Relaxed surfaces of CaAl2As2O7 (R32)

Miller indices refer to the conventional cell with roughly a = 5.1 Å, c = 22.9 Å. A slab's termination, or an adsorbate's site, needn't be the most stable one. Unless it was free, the lattice is the bulk crystal's, which may come from another functional.

A (0001) slab (8 Al, 8 As, 4 Ca and 28 O atoms), relaxed in r2SCAN:
48
Lattice="5.1116 0 0 0 8.8535 0 0 0 30.3354" pbc="T T F"
Ca 4.778 8.468 8.441
O 3.738 6.231 8.681
O 0.402 3.887 8.833
O 3.722 1.83 8.926
O 1.167 6.786 8.895
O 1.018 1.248 9.159
Al 0.046 5.483 9.421
As 5.065 2.549 9.849
O 3.101 8.328 9.93
Al 2.528 1.126 10.006
As 2.589 6.641 9.965
O 5.02 5.611 11.136
O 2.442 1.688 11.59
As 2.586 4.268 12.813
Al 5.106 5.785 12.834
As 0.006 8.852 12.76
Al 2.527 1.414 13.265
O 0.655 7.327 13.408
O 3.562 0.024 13.641
O 1.016 4.556 13.625
O 3.512 5.587 13.612
O 0.894 1.08 13.875
O 3.12 2.949 13.931
Ca 2.537 7.25 15.054
Ca 5.093 3.08 15.282
O 0.564 7.38 16.404
O 3.45 0.395 16.461
O 1.006 1.452 16.695
O 0.957 4.742 16.723
O 3.571 5.773 16.71
O 3.211 3.002 16.928
Al 5.083 0.062 17.071
Al 2.55 4.544 17.501
As 0.03 6.061 17.523
As 2.562 1.477 17.575
O 4.998 8.641 18.745
O 2.464 4.718 19.199
Al 5.084 0.35 20.329
O 0.545 2.001 20.406
As 0.033 3.688 20.37
As 2.509 7.78 20.486
Al 2.602 4.846 20.914
O 3.573 0.228 21.176
O 3.723 3.543 21.44
O 1.166 8.499 21.409
O 2.958 6.442 21.503
O 1.182 4.098 21.654
Ca 2.222 1.861 21.895

A (0001) slab (4 Al, 4 As, 2 Ca and 14 O atoms), relaxed in r2SCAN with the first 10 atoms held:
24
Lattice="5.1116 0 0 -2.5558 4.4268 0 0 0 28.8476" pbc="T T F"
As 0 0 12.777
Al 2.556 1.476 13.035
O 3.576 0.174 13.68
O 0.918 1.243 13.68
O 3.173 3.01 13.68
Ca 0 2.951 15.168
O 3.474 0.233 16.655
O 1.021 1.302 16.655
O 3.173 2.892 16.655
Al 0 0 17.3
Ca 0 0 7.704
O 0.924 1.719 8.969
O -1.529 2.767 8.969
O 0.605 4.368 8.969
Al 2.556 1.476 9.643
As 0 2.951 9.915
O 2.556 1.476 11.32
As 2.556 1.476 17.586
O 0 0 18.98
Al 0 0 20.704
As 0 2.951 20.666
O 0.632 1.513 21.313
O -1.562 3.123 21.313
O 0.93 4.218 21.313

A (10-11) slab (12 Al, 12 As, 6 Ca and 42 O atoms), relaxed in r2SCAN with the first 26 atoms held:
72
Lattice="8.2067 0 0 3.1838 9.7148 0 0 0 28.0604" pbc="T T F"
O 2.003 1.384 11.857
O 3.595 6.241 11.857
Ca 0 0 12.08
Ca 1.592 4.857 12.08
O 7.412 2.301 12.304
O 9.003 7.158 12.304
As 3.292 1.611 13.077
As 4.883 6.468 13.077
O 2.959 3.335 13.418
O 4.551 8.193 13.418
Al 7.278 2.994 13.933
Al 8.87 7.851 13.933
O 8.432 4.339 14.039
O 10.023 9.197 14.039
O 5.695 3.513 14.254
O 7.287 8.37 14.254
O 2.387 0.941 14.468
O 3.979 5.798 14.468
Al 4.112 4.031 14.575
Al 5.704 8.889 14.575
O 7.796 1.75 15.089
O 9.388 6.608 15.089
As 6.507 0.557 15.43
As 8.099 5.414 15.43
O 3.595 3.552 16.204
O 5.186 8.409 16.204
O 3.627 9.104 7.407
Ca 7.832 1.566 7.78
O 6.068 0.372 8.025
O 8.458 4.862 8.359
As 1.969 4.446 8.515
Ca 10.05 8.099 8.55
As 4.901 9.055 8.57
O 2.685 5.959 9.136
O 1.335 1.019 9.163
O 5.637 5.848 9.55
Al 5.578 0.97 9.555
Al 7.354 5.618 9.571
O 6.772 2.302 9.749
O 8.21 7.164 9.757
O 4.029 1.485 9.931
O 3.952 8.223 9.912
O 2.053 3.623 10.098
Al 4.121 6.438 10.112
Al 2.426 1.895 10.221
O 9.318 9.34 10.696
O 7.666 4.589 10.988
As 6.439 3.312 11.181
As 8.018 8.18 11.188
Ca 1.651 2.14 16.482
Ca 3.163 7.008 16.481
O 8.947 4.455 16.659
O 10.558 9.349 16.694
As 5.09 3.746 17.221
As 6.681 8.543 17.195
O 3.313 0.557 17.479
O 4.621 5.445 17.831
Al 7.404 0.202 18.388
Al 8.872 4.9 18.387
O 9.604 6.572 18.375
O 8.62 1.44 18.49
O 4.736 2.8 18.6
Al 5.963 6.128 18.675
O 6.023 7.836 18.699
Al 4.173 1.182 18.903
O 5.68 0.122 18.997
O 7.28 5.155 19.005
O 1.646 3.646 19.093
O 2.812 8.464 19.315
As 9.47 7.793 19.631
O 2.832 1.368 20.017
As 1.276 2.16 19.983

A (11-20) slab (8 Al, 8 As, 4 Ca and 28 O atoms), relaxed in r2SCAN with the first 18 atoms held:
48
Lattice="8.2067 0 0 -3.1838 8.2613 0 0 0 25.3456" pbc="T T F"
Ca 0 0 11.703
As 4.915 1.894 11.703
Al 0.929 3.521 11.703
O 2.511 4.131 11.703
Al 4.094 4.741 11.703
As 0.108 6.367 11.703
O 5.248 3.54 12.321
O -0.225 4.721 12.321
O 6.204 1.059 12.622
O -1.181 7.202 12.622
O 0.795 2.074 12.724
O 4.228 6.187 12.724
O 4.103 0 14.259
Al 5.686 0.61 14.259
As 1.7 2.236 14.259
Ca -1.592 4.131 14.259
As 3.323 6.025 14.259
Al -0.663 7.651 14.259
O 7.158 1.508 8.215
O -2.136 6.754 8.215
As 0.629 1.913 8.693
As 4.394 6.348 8.693
O 4.103 0 8.772
Al 5.763 0.608 9.062
Al -0.74 7.653 9.062
Ca -1.592 4.131 9.589
O 1.332 0.638 9.753
O 3.691 7.623 9.753
O 0.286 3.03 10.096
O 4.737 5.231 10.096
O 5.692 2.036 10.154
O -0.669 6.225 10.154
O 1.342 0.597 14.878
O 3.681 7.664 14.878
O 0.553 3.311 15.086
O 4.47 4.95 15.086
O 6.088 2.009 15.297
O -1.065 6.252 15.297
Ca 0 0 16.563
Al 0.83 3.68 16.832
Al 4.192 4.581 16.832
As 6.179 1.957 17.11
O 2.511 4.131 17.082
As -1.156 6.304 17.11
O -0.209 2.209 17.347
O 5.232 6.052 17.347
O 5.364 3.408 17.41
O -0.341 4.853 17.41

A (01-12) slab (6 Al, 6 As, 3 Ca and 21 O atoms), relaxed in r2SCAN:
36
Lattice="5.1116 0 0 0 8.2067 0 0 0 27.3945" pbc="T T F"
O 2.098 2.563 7.515
As 0.936 3.817 7.826
O 4.838 2.856 8.661
Al 3.118 2.815 8.933
O 2.977 7.071 9.155
O 2.111 4.261 9.321
Ca 4.685 8.148 9.764
Al 2.279 5.892 10.113
O 2.983 1.625 10.204
O 0.605 6.204 10.674
As 4.836 4.884 11.49
O 0.775 0.851 11.633
O 3.222 5.633 11.639
As 2.283 1.777 11.824
O 3.224 0.412 12.532
Al 4.834 0.942 13.059
O 0.308 5.25 13.141
O 4.782 2.511 13.697
Ca 2.283 6.615 13.697
Al 4.834 4.081 14.335
O 0.308 7.979 14.253
O 3.224 4.611 14.862
As 2.283 3.246 15.571
O 0.775 4.172 15.762
O 3.222 7.597 15.755
As 4.836 0.139 15.905
O 0.605 7.025 16.72
O 2.983 3.398 17.191
Al 2.279 7.338 17.282
Ca 4.685 5.082 17.63
O 2.111 0.762 18.073
O 2.977 6.158 18.24
Al 3.118 2.208 18.461
O 4.838 2.167 18.733
As 0.936 1.206 19.568
O 2.098 2.459 19.879
